Relaxed structures: F-43m CdTe(110) on R-3m RbNdSe2(10-14)

4 cells of CdTe(110) on 3 of RbNdSe2(10-14), with [1-10] along [20-2-1]; the film is strained by +1.6% and −0.2% in the plane and −0.3% along its normal. The learned potential PET-MAD placed the film on the substrate, for up to three pairs of terminations. DFT then relaxed up to 6 Å on each side of the interface, with the rest of the substrate held and the rest of the film rigid, and the same atoms of each slab alone.

The strained slab of F-43m CdTe(110) alone (40 Cd and 40 Te atoms), relaxed in r2SCAN+rVV10:
80
Lattice="0 9.3783 0 -13.0316 0 0 0 0 34.56" pbc="T T F"
Te -9.617 4.65 6.757
Te -3.102 4.648 6.757
Te -9.617 9.338 6.757
Te -3.104 9.337 6.755
Cd -10.892 2.306 7.547
Cd -4.379 2.305 7.546
Cd -10.895 6.995 7.548
Cd -4.378 6.995 7.548
Cd -8.165 4.646 9.157
Cd -1.649 4.645 9.157
Cd -8.165 9.335 9.156
Cd -1.651 9.337 9.155
Te -6.555 2.301 9.276
Te -0.038 2.301 9.275
Te -6.555 6.99 9.276
Te -0.041 6.991 9.276
Cd -11.364 2.287 11.53
Cd -4.849 2.287 11.53
Te -9.764 4.632 11.529
Te -3.249 4.632 11.529
Cd -11.364 6.976 11.53
Cd -4.849 6.976 11.53
Te -9.764 9.321 11.529
Te -3.249 9.321 11.529
Te -13.022 2.287 13.829
Te -6.506 2.287 13.829
Cd -8.107 4.631 13.83
Cd -1.591 4.631 13.83
Te -13.022 6.976 13.829
Te -6.506 6.976 13.829
Cd -8.107 9.321 13.83
Cd -1.591 9.321 13.83
Cd -11.364 2.287 16.13
Cd -4.849 2.287 16.13
Te -9.764 4.632 16.129
Te -3.249 4.632 16.129
Cd -11.364 6.976 16.13
Cd -4.849 6.976 16.13
Te -9.764 9.321 16.129
Te -3.249 9.321 16.129
Te -13.022 2.287 18.429
Te -6.506 2.287 18.429
Cd -8.107 4.631 18.43
Cd -1.591 4.631 18.43
Te -13.022 6.976 18.429
Te -6.506 6.976 18.429
Cd -8.107 9.321 18.43
Cd -1.591 9.321 18.43
Cd -11.364 2.287 20.73
Cd -4.849 2.287 20.73
Te -9.764 4.632 20.729
Te -3.249 4.632 20.729
Cd -11.364 6.976 20.73
Cd -4.849 6.976 20.73
Te -9.764 9.321 20.729
Te -3.249 9.321 20.729
Te -13.022 2.287 23.029
Te -6.506 2.287 23.029
Cd -8.107 4.631 23.03
Cd -1.591 4.631 23.03
Te -13.022 6.976 23.029
Te -6.506 6.976 23.029
Cd -8.107 9.321 23.03
Cd -1.591 9.321 23.03
Te -9.813 4.646 25.285
Te -3.297 4.646 25.285
Te -9.813 9.335 25.285
Te -3.297 9.335 25.285
Cd -11.425 2.303 25.403
Cd -4.91 2.303 25.403
Cd -11.425 6.992 25.403
Cd -4.91 6.992 25.403
Cd -7.637 4.649 27.014
Cd -1.121 4.649 27.014
Cd -7.637 9.339 27.014
Cd -1.121 9.339 27.014
Te -12.876 2.304 27.805
Te -6.36 2.304 27.805
Te -12.876 6.993 27.805
Te -6.36 6.993 27.805
